Relaxed point defects in Bi3InO6 (R-3)

Each is one defect in a periodic cell, named by the atoms that it adds and removes. Nearby atoms may have rearranged, and its site needn't be the most stable one. Unless it was free, the lattice is the bulk crystal's, which may come from another functional.

O in place of one Bi atom (Bi17In6O37, charge -1), loosely relaxed in r2SCAN:
60
Lattice="5.1638 -8.9439 0 -5.1638 -8.9439 0 0 0 -10.7482" pbc="T T T"
In 4.977 -8.877 -10.668
O -1.376 -13.101 -10.077
O 1.833 -12.377 -10.139
O -0.356 -10.079 -10.107
O 2.996 -9.174 -9.889
Bi 0.973 -8.349 -9.339
Bi -2.627 -5.509 -9.333
Bi 1.663 -4.136 -9.323
O 0.44 -1.495 -9.329
O 0.674 -16.572 -8.96
In 0.035 -11.866 -8.943
Bi 3.511 -10.925 -8.591
Bi -2.754 -9.345 -8.578
O 1.562 -6.125 -8.575
O -0.919 -4.496 -8.52
O -1.316 -7.453 -8.307
O -0.496 -16.476 -8.065
O -1.783 -11.38 -7.854
O 1.067 -13.349 -7.775
O 1.24 -10.356 -7.81
In -0.115 -6.035 -7.21
O -0.051 -16.194 -6.743
O 3.799 -10.236 -6.481
O -3.285 -9.465 -6.509
Bi 0.971 -14.094 -5.817
Bi -2.392 -11.492 -5.778
O 0.715 -7.538 -5.815
O 0.984 -4.659 -5.849
Bi 1.633 -9.972 -5.728
O -1.685 -5.714 -5.653
In -5.121 -9.005 -5.376
O -0.946 -13.219 -5.059
Bi 2.41 -6.357 -5.075
Bi -1.627 -7.865 -4.996
Bi -0.782 -3.658 -4.995
O 1.728 -12.116 -4.925
O -0.738 -10.317 -4.933
O 3.392 -8.417 -4.306
O -3.8 -7.729 -4.212
O 0.611 -1.828 -4.243
In -0.009 -11.891 -3.591
O 1.81 -6.362 -3.023
O -1.314 -7.367 -2.901
O -0.4 -4.109 -2.916
O -1.724 -11.773 -2.267
O 1.005 -10.444 -2.312
O 0.69 -13.416 -2.193
Bi 2.767 -8.512 -2.219
Bi 0.858 -2.276 -2.152
Bi -3.581 -7.062 -2.146
In 0.008 -5.961 -1.805
O 4.188 -10.221 -1.559
O -0.677 -16.293 -1.359
Bi -1.581 -13.785 -1.377
Bi 2.469 -12.379 -1.448
Bi -0.782 -9.529 -1.408
O -3.49 -8.996 -1.115
O -1.835 -5.421 -0.755
O 0.511 -7.786 -0.707
O 1.361 -4.665 -0.655

O in place of one Bi atom (Bi17In6O37, charge -3), loosely relaxed in r2SCAN:
60
Lattice="5.1638 -8.9439 0 -5.1638 -8.9439 0 0 0 -10.7482" pbc="T T T"
O -2.571 -7.716 -10.517
O -1.416 -13.065 -10.056
O 1.799 -12.37 -10.131
O -0.531 -10.087 -9.933
O -3.932 -7.559 -9.92
O 3.144 -9.083 -9.708
Bi -2.584 -5.414 -9.371
Bi 1.533 -4.145 -9.331
Bi 0.923 -8.343 -9.201
O 0.496 -1.44 -9.224
In -0.008 -11.905 -8.873
O 1.538 -6.16 -8.652
Bi 3.532 -10.859 -8.545
Bi -2.583 -9.324 -8.517
O -0.779 -4.531 -8.517
O -1.029 -7.734 -8.01
O 0.872 -13.512 -7.799
O 1.258 -10.443 -7.785
O -1.794 -11.34 -7.717
In -0.024 -6.052 -7.128
O 3.718 -9.997 -6.531
O -3.278 -9.234 -6.371
O -0.635 -15.889 -6.126
O 1.047 -7.55 -5.955
O 0.986 -4.599 -5.867
Bi 0.765 -14.215 -5.81
Bi -2.494 -11.461 -5.692
Bi 1.626 -9.91 -5.692
O -1.676 -5.797 -5.708
In -0.047 -17.787 -5.329
O -0.977 -13.077 -5.097
Bi -0.936 -3.696 -5.088
Bi 2.55 -6.381 -4.982
Bi -1.721 -7.925 -4.938
O -0.886 -10.269 -4.801
O 1.78 -12.001 -4.726
O 0.314 -1.782 -4.297
O 3.213 -8.488 -4.179
O -3.766 -7.68 -4.147
In -0.035 -11.835 -3.545
O -0.641 -4.252 -3.053
O 1.7 -6.558 -2.828
O -1.39 -7.453 -2.743
Bi 0.78 -2.391 -2.268
O 0.539 -13.473 -2.185
O -1.784 -11.83 -2.245
O 0.817 -10.372 -2.185
Bi 2.548 -8.46 -2.102
Bi -3.599 -7.162 -2.002
In -0.081 -5.978 -1.751
O -3.743 -9.311 -1.572
Bi 2.441 -12.317 -1.497
O -0.761 -16.429 -1.404
Bi -1.563 -13.786 -1.325
O 4.118 -10.625 -1.285
Bi -0.962 -9.505 -1.258
O -1.809 -5.207 -0.71
O 0.381 -7.8 -0.566
O 1.224 -4.605 -0.647
In 5.001 -9.047 -0.018

O in place of one Bi atom (Bi17In6O37, charge -5), loosely relaxed in r2SCAN:
60
Lattice="5.1638 -8.9439 0 -5.1638 -8.9439 0 0 0 -10.7482" pbc="T T T"
In 4.911 -8.897 -10.59
O -1.408 -13.064 -10.15
O 1.829 -12.179 -10.118
O -0.322 -10.073 -9.979
O 2.956 -9.17 -9.655
Bi -2.577 -5.827 -9.45
Bi 1.629 -4.127 -9.299
O 0.364 -1.589 -9.303
Bi 0.983 -8.418 -9.172
O -4.379 -7.745 -9.126
In -0.005 -11.938 -8.901
Bi -2.883 -9.149 -8.617
O 1.581 -6.137 -8.579
O -0.883 -4.614 -8.62
Bi 3.455 -11.065 -8.548
O -1.555 -7.33 -8.039
O 0.899 -13.5 -7.782
O -1.836 -11.718 -7.76
O 1.195 -10.431 -7.747
In -0.087 -5.981 -7.166
O 3.737 -10.131 -6.49
O -3.37 -9.326 -6.461
O -0.664 -15.906 -6.09
O 0.888 -7.558 -6.008
O 0.918 -4.419 -6.025
Bi 0.761 -14.181 -5.814
Bi -2.472 -11.512 -5.774
Bi 1.599 -9.961 -5.666
O -1.594 -5.748 -5.546
In -0.044 -17.81 -5.344
O -1.002 -13.161 -5
O -0.786 -10.29 -4.985
Bi 2.53 -6.449 -5.048
Bi -0.88 -3.626 -5.024
Bi -1.711 -7.884 -4.939
O 1.671 -12.056 -4.82
O 3.226 -8.431 -4.199
O 0.33 -1.737 -4.187
O -3.733 -7.754 -4.099
In -0.067 -11.753 -3.53
O -0.418 -4.212 -3.039
O 1.736 -6.559 -2.88
O -1.3 -7.429 -2.791
O -1.88 -11.808 -2.367
O 0.91 -10.174 -2.4
O 0.536 -13.297 -2.094
Bi 2.55 -8.495 -2.076
Bi 0.778 -2.304 -2.147
Bi -3.513 -7.15 -1.894
In -0.015 -5.948 -1.753
Bi -1.606 -13.782 -1.424
Bi 2.43 -12.25 -1.406
O -3.737 -9.24 -1.417
O 4.073 -10.445 -1.261
O -0.697 -16.284 -1.218
Bi -0.96 -9.308 -1.169
O -1.766 -5.161 -0.786
O 0.644 -7.809 -0.604
O 1.307 -4.656 -0.633
O -2.122 -7.696 -0.036

O in place of one Bi atom (Bi17In6O37, charge +2, atomic moments summing to 0.9 μB), loosely relaxed in r2SCAN:
60
Lattice="5.1638 -8.9439 0 -5.1638 -8.9439 0 0 0 -10.7482" pbc="T T T"
In 4.948 -8.915 -10.73
O 1.851 -12.362 -10.163
O -1.376 -13.153 -10.075
O -0.28 -10.064 -10.117
O 2.948 -9.105 -9.781
Bi -2.627 -5.34 -9.374
Bi 0.934 -8.43 -9.334
Bi 1.68 -4.349 -9.334
O 0.393 -1.443 -9.285
O 0.485 -16.468 -8.96
In 0.011 -11.859 -8.992
O 1.547 -6.452 -8.663
Bi -2.729 -9.426 -8.569
Bi 3.525 -10.899 -8.531
O -0.817 -4.602 -8.527
O -0.865 -7.835 -8.316
O -0.56 -16.244 -8.069
O -1.797 -11.32 -7.919
O 1.246 -10.047 -7.876
O 1.159 -13.166 -7.767
In -0.098 -6.157 -7.181
O -0.113 -16.145 -6.795
O 3.802 -10.136 -6.518
O -3.277 -9.399 -6.507
O 1.002 -4.762 -5.874
Bi 1.033 -13.976 -5.812
Bi -2.378 -11.493 -5.788
O 0.845 -7.605 -5.777
Bi 1.633 -9.802 -5.68
O -1.703 -5.805 -5.727
In 0.056 -0.122 -5.317
O -0.925 -13.162 -5.098
O -0.753 -10.297 -4.969
Bi 2.433 -6.303 -5.005
Bi -0.766 -3.689 -5.038
Bi -1.673 -7.925 -4.926
O 1.782 -12.179 -4.848
O 3.339 -8.514 -4.331
O 0.616 -1.931 -4.283
O -3.811 -7.798 -4.181
In -0.018 -11.837 -3.599
O 1.788 -6.389 -2.974
O -0.428 -4.121 -2.941
O -1.279 -7.442 -2.822
O 0.957 -10.321 -2.398
O -1.761 -11.749 -2.289
O 0.612 -13.37 -2.16
Bi 2.715 -8.522 -2.232
Bi 0.843 -2.366 -2.158
Bi -3.642 -7.06 -2.115
In -0.017 -5.958 -1.787
Bi 2.467 -12.359 -1.52
O 4.155 -10.27 -1.519
O -0.663 -16.312 -1.401
Bi -1.544 -13.766 -1.413
Bi -0.841 -9.489 -1.441
O -3.47 -8.914 -1.004
O -1.857 -5.345 -0.754
O 0.468 -7.781 -0.584
O 1.279 -4.598 -0.647

O in place of one Bi atom (Bi17In6O37, charge -2, atomic moments summing to 0.9 μB), loosely relaxed in r2SCAN:
60
Lattice="5.1638 -8.9439 0 -5.1638 -8.9439 0 0 0 -10.7482" pbc="T T T"
O -2.643 -7.674 -10.478
O -1.445 -13.005 -10.071
O 1.808 -12.352 -10.13
O -0.442 -10.05 -9.953
O -3.98 -7.607 -9.808
O 3.127 -9.088 -9.655
Bi -2.606 -5.39 -9.375
Bi 1.533 -4.172 -9.329
O 0.489 -1.528 -9.255
Bi 0.925 -8.386 -9.225
In -0.005 -11.883 -8.886
O 1.517 -6.247 -8.684
Bi 3.516 -10.898 -8.52
Bi -2.613 -9.345 -8.521
O -0.782 -4.563 -8.503
O -0.892 -7.843 -8.054
O 0.896 -13.442 -7.78
O 1.283 -10.328 -7.847
O -1.795 -11.338 -7.745
In -0.019 -6.087 -7.122
O 3.731 -10.023 -6.525
O -3.274 -9.205 -6.404
O -0.639 -15.881 -6.1
O 1.063 -7.548 -5.922
O 1.005 -4.639 -5.867
Bi 0.769 -14.206 -5.81
Bi -2.485 -11.469 -5.707
Bi 1.652 -9.87 -5.668
O -1.68 -5.832 -5.739
In -0.044 -17.787 -5.332
O -0.972 -13.063 -5.114
Bi -0.937 -3.708 -5.09
Bi 2.544 -6.344 -4.959
Bi -1.719 -7.941 -4.903
O -0.896 -10.266 -4.823
O 1.807 -11.99 -4.72
O 0.327 -1.795 -4.315
O 3.19 -8.529 -4.185
O -3.763 -7.718 -4.122
In -0.027 -11.82 -3.56
O -0.673 -4.253 -3.047
O 1.7 -6.553 -2.805
O -1.372 -7.485 -2.702
O -1.803 -11.827 -2.287
O 0.799 -10.296 -2.251
Bi 0.781 -2.373 -2.273
O 0.53 -13.45 -2.184
Bi 2.551 -8.474 -2.111
Bi -3.644 -7.159 -1.993
In -0.083 -5.965 -1.748
Bi 2.457 -12.318 -1.515
O -3.737 -9.31 -1.543
O -0.735 -16.441 -1.402
Bi -1.571 -13.759 -1.34
O 4.096 -10.599 -1.297
Bi -0.973 -9.478 -1.288
O -1.798 -5.182 -0.699
O 1.217 -4.582 -0.638
O 0.353 -7.789 -0.528
In 4.992 -9.062 -0.008

O in place of one In atom (Bi18In5O37, charge +1, atomic moments summing to 1.7 μB), loosely relaxed in r2SCAN:
60
Lattice="5.1638 -8.9439 0 -5.1638 -8.9439 0 0 0 -10.7482" pbc="T T T"
O -0.111 -10.116 -10.202
O -1.364 -13.073 -10.126
O 1.841 -12.526 -10.002
O 3.022 -8.7 -9.252
Bi -2.526 -5.46 -9.268
Bi 0.889 -8.414 -9.247
Bi 1.59 -4.045 -9.249
O 0.68 -1.874 -9.172
In 0.016 -11.9 -8.938
O -4.102 -7.56 -8.914
Bi 3.701 -10.783 -8.692
Bi -2.889 -9.344 -8.651
O 1.591 -6.443 -8.556
Bi -0.845 -15.652 -8.524
O -0.704 -4.474 -8.525
O -0.871 -7.768 -8.281
O 0.542 -13.757 -7.867
O -1.828 -11.538 -7.88
O 1.138 -10.227 -7.904
In -0.011 -6.041 -7.162
O 3.865 -10.292 -6.611
O -3.304 -9.374 -6.555
O -0.627 -16.058 -6.455
O -1.748 -5.856 -5.892
Bi 0.842 -14.238 -5.757
Bi -2.391 -11.513 -5.817
Bi 1.616 -9.948 -5.768
O 0.997 -4.643 -5.806
O 0.682 -7.535 -5.673
In 5.151 -8.951 -5.42
O 1.709 -12.103 -5.102
O -0.657 -10.369 -5.079
Bi -1.597 -7.921 -5.109
O -1.011 -13.242 -4.99
Bi -0.828 -3.635 -4.993
Bi 2.391 -6.367 -4.906
O -3.829 -7.575 -4.345
O 0.444 -1.818 -4.278
O 3.305 -8.521 -4.225
In 0.067 -11.872 -3.674
O -1.306 -7.313 -2.913
O -0.709 -4.178 -2.886
O 1.784 -6.354 -2.845
O 1.025 -10.162 -2.599
O 0.751 -13.387 -2.319
Bi -3.381 -7.105 -2.306
O -1.574 -11.639 -2.221
Bi 2.627 -8.72 -2.192
Bi 0.757 -2.079 -2.142
O -3.253 -9.163 -1.768
O 3.954 -10.364 -1.659
In 0.043 -5.896 -1.735
Bi -0.812 -9.504 -1.456
Bi -1.649 -13.614 -1.405
Bi 2.546 -12.499 -1.442
O -0.525 -16.421 -0.869
O -1.852 -5.511 -0.678
O 1.346 -4.453 -0.645
O 0.496 -7.729 -0.508
O -0.116 -17.399 -0.191

O in place of one In atom (Bi18In5O37, charge +3, atomic moments summing to 1.7 μB), loosely relaxed in r2SCAN:
60
Lattice="5.1638 -8.9439 0 -5.1638 -8.9439 0 0 0 -10.7482" pbc="T T T"
O 1.753 -12.445 -10.321
O -1.452 -12.954 -10.152
O -0.393 -10.017 -10.223
Bi 0.746 -8.359 -9.272
Bi -2.688 -5.38 -9.327
O 2.916 -8.688 -9.212
Bi 1.715 -3.902 -9.084
O 0.733 -1.899 -9.149
In -0.028 -11.79 -9.039
Bi 3.784 -10.951 -8.765
O -4.308 -7.576 -8.672
Bi -2.939 -9.18 -8.596
O 1.485 -6.43 -8.605
Bi 3.982 -6.909 -8.504
O -0.993 -4.338 -8.474
O -0.996 -7.629 -8.344
O 0.869 -13.405 -7.977
O 0.891 -10.111 -7.947
O -1.903 -11.746 -7.839
In -0.067 -5.956 -7.188
O 4.082 -10.543 -6.611
O -3.256 -9.291 -6.455
O 4.077 -7.38 -6.44
O 1.009 -4.281 -6.247
O -1.853 -5.9 -6.005
Bi 1 -14.065 -5.943
Bi 1.471 -9.854 -5.879
Bi -2.38 -11.626 -5.754
O 0.807 -7.505 -5.823
In -0.003 -0.013 -5.377
O 1.748 -12.134 -5.309
Bi -0.838 -3.375 -5.238
Bi -1.733 -7.904 -5.123
O -0.936 -13.198 -5.048
O -0.487 -10.314 -5.007
Bi 2.524 -6.533 -4.92
O -3.785 -7.683 -4.219
O 0.299 -1.791 -4.178
O 3.313 -8.467 -4.115
In 0.201 -11.913 -3.71
O -1.33 -7.164 -2.922
O 1.725 -6.721 -2.766
O -0.698 -3.93 -2.734
O 1.201 -13.466 -2.576
O 1.587 -10.687 -2.493
O -1.424 -11.715 -2.253
Bi -3.326 -7.042 -2.18
Bi 2.547 -8.673 -2.085
Bi 0.664 -2.3 -2.01
In 0.032 -5.901 -1.757
Bi 2.65 -12.411 -1.526
Bi -0.867 -9.523 -1.535
Bi -1.689 -13.622 -1.377
O -2.893 -9.009 -1.257
O 3.956 -10.866 -0.925
O 1.395 -4.333 -0.91
O -0.479 -16.681 -0.837
O -1.811 -5.376 -0.741
O 0.554 -7.76 -0.564
O -0.003 -17.568 -0.1

O in place of one In atom (Bi18In5O37, charge -1), loosely relaxed in r2SCAN:
60
Lattice="5.1638 -8.9439 0 -5.1638 -8.9439 0 0 0 -10.7482" pbc="T T T"
O -1.447 -13.005 -10.167
O 1.783 -12.592 -10.093
O -0.353 -10.08 -10.045
O 0.954 -1.964 -9.383
Bi 0.942 -8.471 -9.341
Bi 1.725 -3.995 -9.261
O -3.797 -7.395 -9.209
Bi -2.405 -5.48 -9.219
In 0.027 -11.935 -8.943
Bi 3.777 -10.724 -8.695
Bi -2.752 -9.264 -8.687
Bi -0.711 -15.712 -8.631
O -0.318 -4.381 -8.569
O 3.495 -8.653 -8.408
O -0.767 -7.49 -8.429
O 2.036 -5.841 -8.278
O 0.67 -13.702 -7.854
O -1.982 -11.789 -7.886
O 1.351 -10.54 -7.935
In 0.117 -5.952 -7.139
O -3.368 -9.408 -6.635
O -0.35 -15.987 -6.53
O 3.975 -10.529 -6.388
O -1.705 -5.816 -5.927
Bi 0.88 -14.23 -5.767
Bi -2.459 -11.53 -5.774
Bi 1.713 -10.032 -5.835
O 0.716 -7.459 -5.706
O 1.025 -4.551 -5.683
In 0.002 -0.009 -5.412
O -0.656 -10.361 -5.204
O -1.007 -13.219 -5.06
Bi -1.554 -7.848 -5.023
Bi 2.473 -6.379 -4.969
O 1.733 -12.028 -4.946
Bi -0.809 -3.575 -4.892
O 3.328 -8.45 -4.31
O -3.851 -7.603 -4.278
O 0.43 -1.794 -4.087
In -0.04 -11.809 -3.673
O -1.151 -7.448 -2.923
O 1.861 -6.32 -2.877
O -0.653 -4.175 -2.771
O -1.939 -11.736 -2.473
O 0.871 -10.333 -2.431
O 0.504 -13.383 -2.274
Bi -3.792 -7.16 -2.16
Bi 2.756 -8.45 -2.148
Bi 0.943 -2.178 -2.009
In -0.023 -5.952 -1.762
O -0.734 -16.097 -1.695
O -3.438 -9.177 -1.642
Bi -1.656 -13.753 -1.518
Bi -0.815 -9.404 -1.475
Bi 2.419 -12.533 -1.447
O 3.854 -10.511 -1.273
O 0.517 -7.772 -0.696
O -1.869 -5.518 -0.598
O 1.305 -4.628 -0.5
O 3.465 -9.711 -0.082

O in place of one In atom (Bi18In5O37, charge -3), loosely relaxed in r2SCAN:
60
Lattice="5.1638 -8.9439 0 -5.1638 -8.9439 0 0 0 -10.7482" pbc="T T T"
O -1.281 -13.194 -10.148
O 1.781 -12.518 -10.115
O -0.278 -10.113 -10.118
Bi 1.66 -4.062 -9.293
Bi 0.832 -8.358 -9.224
O -3.969 -7.469 -9.177
Bi -2.448 -5.432 -9.243
O 3.374 -8.599 -9.016
In 0.044 -11.911 -8.947
O 0.688 -1.671 -8.93
Bi 3.747 -10.67 -8.664
Bi -2.858 -9.258 -8.656
Bi -0.773 -15.696 -8.641
O -0.634 -4.376 -8.463
O -0.973 -7.4 -8.356
O 1.783 -6.057 -8.38
O -1.789 -11.581 -7.863
O 0.727 -13.626 -7.771
O 1.201 -10.437 -7.797
In 0.02 -5.938 -7.114
O -0.454 -16.067 -6.523
O 3.868 -10.263 -6.495
O -3.275 -9.298 -6.526
Bi -2.389 -11.459 -5.832
Bi 1.634 -10.025 -5.763
O 0.726 -7.517 -5.757
Bi 0.854 -14.186 -5.73
O -1.678 -5.73 -5.715
O 1.018 -4.599 -5.692
In -5.127 -8.939 -5.365
O -1.01 -13.215 -5.006
O 1.674 -12.108 -4.982
O -0.683 -10.316 -5.042
Bi 2.457 -6.404 -4.989
Bi -1.592 -7.819 -4.939
Bi -0.774 -3.601 -4.916
O 3.389 -8.407 -4.192
O -3.825 -7.652 -4.158
O 0.626 -1.818 -4.242
In -0.022 -11.834 -3.598
O -1.211 -7.394 -2.872
O 1.804 -6.441 -2.945
O -0.55 -4.202 -2.888
O 0.964 -10.329 -2.415
O -1.803 -11.675 -2.339
O 0.558 -13.414 -2.244
O 4.07 -10.294 -2.079
Bi 2.787 -8.41 -2.1
Bi 0.981 -2.214 -2.094
Bi -3.73 -7.195 -2.034
In 0.006 -5.95 -1.763
O -0.693 -16.111 -1.546
Bi -1.587 -13.77 -1.463
O -3.392 -9.226 -1.526
Bi 2.497 -12.472 -1.437
Bi -0.772 -9.445 -1.425
O 3.921 -10.786 -0.641
O 0.446 -7.72 -0.587
O -1.807 -5.426 -0.627
O 1.326 -4.666 -0.624

O in place of one In atom (Bi18In5O37, charge -5), loosely relaxed in r2SCAN:
60
Lattice="5.1638 -8.9439 0 -5.1638 -8.9439 0 0 0 -10.7482" pbc="T T T"
O -3.65 -10.849 -10.515
O -1.383 -13.166 -10.156
O 1.774 -12.429 -10.127
O -0.338 -10.096 -10.119
O -4.121 -7.622 -9.436
Bi 1.715 -3.894 -9.377
Bi 0.803 -8.247 -9.267
Bi -2.518 -5.449 -9.285
O 3.374 -8.686 -9.138
In 0.022 -11.887 -8.972
Bi -3.019 -9.433 -8.88
Bi -0.83 -15.757 -8.756
O -1.037 -7.271 -8.574
Bi 3.701 -10.727 -8.489
O 1.694 -6.157 -8.457
O -0.942 -4.325 -8.307
O -1.857 -11.542 -7.968
O 0.575 -13.677 -7.877
O 0.639 -1.716 -7.918
O 1.245 -10.543 -7.754
In -0.033 -5.93 -7.185
O -0.424 -16.124 -6.646
O 3.634 -10.143 -6.422
O -3.115 -9.142 -6.321
Bi -2.659 -11.266 -5.948
Bi 0.827 -14.282 -5.796
O 0.591 -7.555 -5.825
O -1.75 -5.848 -5.799
Bi 1.501 -10.014 -5.708
O 0.952 -4.653 -5.7
In -5.146 -8.914 -5.397
O -0.811 -10.471 -5.084
O 1.617 -12.127 -4.978
Bi 2.429 -6.338 -5.024
Bi -0.845 -3.587 -4.984
Bi -1.589 -7.841 -4.931
O -1.041 -13.527 -4.829
O 0.475 -1.836 -4.399
O 3.392 -8.414 -4.189
O -3.965 -7.362 -4.243
In -0.097 -11.938 -3.645
O 1.831 -6.196 -2.999
O -0.815 -4.244 -2.973
O -1.195 -7.368 -2.796
O 0.893 -10.353 -2.481
O 0.703 -13.445 -2.258
O -1.742 -11.717 -2.277
O -3.329 -9.179 -2.107
Bi 2.912 -8.568 -2.094
Bi -3.748 -7.092 -2.122
Bi 0.915 -2.118 -1.937
In 0.008 -5.914 -1.81
O -0.665 -16.156 -1.571
O 4.033 -10.33 -1.58
Bi -1.682 -13.785 -1.511
Bi 2.484 -12.397 -1.473
Bi -0.804 -9.475 -1.447
O 1.37 -4.665 -0.703
O 0.499 -7.713 -0.619
O -1.699 -5.258 -0.592

O in place of one In atom (Bi18In5O37, charge -2, atomic moments summing to 0.9 μB), loosely relaxed in r2SCAN:
60
Lattice="5.1638 -8.9439 0 -5.1638 -8.9439 0 0 0 -10.7482" pbc="T T T"
O -1.281 -13.161 -10.184
O 1.82 -12.504 -10.15
O -0.325 -10.094 -10.146
Bi 0.919 -8.42 -9.263
Bi -2.438 -5.438 -9.269
Bi 1.709 -4.072 -9.287
O -3.969 -7.503 -9.157
O 0.692 -1.694 -9.095
In 0.042 -11.917 -8.975
Bi -2.859 -9.268 -8.681
Bi -0.781 -15.736 -8.591
Bi 3.787 -10.737 -8.612
O -0.621 -4.41 -8.526
O 3.377 -8.633 -8.426
O -0.862 -7.482 -8.435
O 1.852 -6.057 -8.355
O -1.814 -11.699 -7.86
O 1.119 -10.373 -7.868
O 0.813 -13.608 -7.82
In 0.028 -5.954 -7.167
O -3.303 -9.341 -6.562
O -0.38 -15.96 -6.488
O 3.97 -10.474 -6.368
Bi 0.927 -14.18 -5.764
Bi -2.389 -11.485 -5.834
Bi 1.634 -9.991 -5.813
O -1.718 -5.789 -5.846
O 1.021 -4.525 -5.78
O 0.709 -7.471 -5.737
In -5.124 -8.924 -5.406
O -0.992 -13.21 -5.051
O -0.636 -10.323 -5.064
Bi 2.487 -6.362 -5.096
O 1.715 -12.034 -4.983
Bi -1.579 -7.825 -4.994
Bi -0.788 -3.549 -4.956
O 3.361 -8.387 -4.365
O -3.831 -7.627 -4.207
O 0.509 -1.793 -4.135
In -0.027 -11.856 -3.654
O 1.871 -6.409 -2.98
O -1.224 -7.342 -2.925
O -0.588 -4.11 -2.829
O -1.935 -11.768 -2.431
O 0.615 -13.456 -2.311
O 0.96 -10.513 -2.324
Bi 2.734 -8.372 -2.237
Bi -3.734 -7.223 -2.09
Bi 1.051 -2.259 -2.086
In 0.002 -5.931 -1.817
O -0.721 -16.181 -1.65
O -3.378 -9.25 -1.584
Bi -1.605 -13.813 -1.471
Bi 2.434 -12.523 -1.485
Bi -0.714 -9.448 -1.446
O 3.913 -10.64 -1.114
O 0.597 -7.774 -0.777
O -1.821 -5.455 -0.672
O 1.388 -4.681 -0.693
O 3.464 -9.753 -0.133

O in place of one In atom (Bi18In5O37, charge -4, atomic moments summing to 0.9 μB), loosely relaxed in r2SCAN:
60
Lattice="5.1638 -8.9439 0 -5.1638 -8.9439 0 0 0 -10.7482" pbc="T T T"
O -3.464 -10.878 -10.553
O -1.357 -13.154 -10.146
O 1.783 -12.45 -10.111
O -0.186 -10.063 -10.106
O -4.231 -7.686 -9.407
Bi 1.749 -3.802 -9.409
Bi -2.561 -5.431 -9.303
O 3.171 -8.653 -9.154
Bi 0.808 -8.23 -9.244
In 0.037 -11.883 -8.951
Bi -3.026 -9.396 -8.818
Bi -0.873 -15.75 -8.727
Bi 3.637 -10.744 -8.503
O -1.061 -7.336 -8.523
O 1.59 -6.239 -8.495
O -1.038 -4.319 -8.269
O 0.609 -1.778 -8.065
O -1.86 -11.538 -7.979
O 0.603 -13.698 -7.894
O 1.226 -10.473 -7.75
In -0.089 -5.927 -7.169
O -0.447 -16.13 -6.636
O 3.645 -10.153 -6.442
O -3.161 -9.192 -6.374
Bi -2.635 -11.297 -5.927
Bi 0.827 -14.288 -5.788
O 0.566 -7.547 -5.793
O -1.765 -5.85 -5.754
Bi 1.512 -9.994 -5.679
O 0.947 -4.66 -5.723
In 0.01 -17.865 -5.382
O -0.804 -10.457 -5.091
O 1.62 -12.118 -4.998
Bi 2.415 -6.331 -5.01
Bi -0.852 -3.588 -4.987
O -1.054 -13.505 -4.853
Bi -1.582 -7.856 -4.914
O 0.502 -1.851 -4.408
O 3.392 -8.44 -4.175
O -3.974 -7.362 -4.249
In -0.084 -11.936 -3.651
O 1.853 -6.164 -2.981
O -0.834 -4.249 -2.97
O -1.105 -7.424 -2.793
O 0.881 -10.316 -2.514
O 0.731 -13.445 -2.277
O -1.726 -11.708 -2.29
O -3.29 -9.175 -2.127
Bi 2.937 -8.587 -2.074
Bi -3.749 -7.087 -2.13
Bi 0.96 -2.122 -1.963
In 0.027 -5.901 -1.802
O -0.648 -16.154 -1.574
Bi -1.668 -13.776 -1.512
Bi 2.516 -12.399 -1.488
O 4.074 -10.33 -1.543
Bi -0.793 -9.458 -1.448
O 1.384 -4.63 -0.716
O 0.505 -7.695 -0.563
O -1.683 -5.24 -0.595

Bi in place of one O atom (Bi19In6O35, charge +1), loosely relaxed in r2SCAN:
60
Lattice="5.1638 -8.9439 0 -5.1638 -8.9439 0 0 0 -10.7482" pbc="T T T"
In -4.978 -8.987 -10.402
O 0.657 -15.892 -9.964
O -1.339 -13.269 -10.023
O 1.806 -12.466 -10.014
O -0.717 -10.182 -10.042
Bi 0.998 -8.308 -9.485
Bi -2.609 -5.478 -9.308
Bi 1.489 -4.072 -9.267
O 3.667 -8.647 -9.101
O 0.768 -1.55 -8.983
In 0.027 -11.924 -8.908
O 1.569 -6.25 -8.752
Bi 3.671 -10.855 -8.596
O -0.695 -4.414 -8.576
Bi -0.877 -15.42 -8.521
Bi -2.446 -9.431 -8.422
O -0.771 -7.699 -8.443
O 1.322 -10.471 -7.887
O 0.66 -13.697 -7.826
O -1.708 -11.364 -7.752
In -0.046 -6.054 -7.235
O 0.186 -16.173 -6.765
O 3.964 -10.445 -6.452
O -2.988 -9.404 -6.297
O -1.86 -6.018 -6.06
O 1.029 -4.541 -6.048
Bi 1.623 -10.009 -5.796
Bi 1.02 -14.407 -5.737
O 0.679 -7.412 -5.71
Bi -2.338 -11.518 -5.638
In -4.984 -8.962 -5.514
Bi 2.431 -6.183 -5.056
Bi -0.785 -3.477 -5.107
O -0.532 -10.454 -4.891
Bi -1.56 -7.859 -4.91
O -0.959 -13.389 -4.848
O 1.902 -11.941 -4.797
O 3.534 -8.199 -4.553
O 0.644 -1.926 -4.437
O -3.804 -7.531 -4.207
In 0.117 -12.029 -3.559
O 1.697 -6.163 -3.031
O -1.454 -6.936 -2.886
O -0.623 -3.929 -2.862
Bi 1.282 -8.478 -2.719
Bi 4.094 -8.733 -2.447
O -1.725 -11.847 -2.174
O 0.692 -13.568 -2.14
Bi -3.502 -6.859 -2.071
Bi 0.709 -2.346 -2.121
O 0.857 -10.677 -1.935
In -0.101 -5.719 -1.749
Bi -1.599 -13.84 -1.331
Bi 2.467 -12.218 -1.327
Bi -1.215 -9.825 -1.316
O -3.376 -9.135 -1.029
O 0.442 -7.682 -0.843
O 1.271 -4.425 -0.666
O -1.945 -5.425 -0.65
O -0.894 -1.736 -0.551
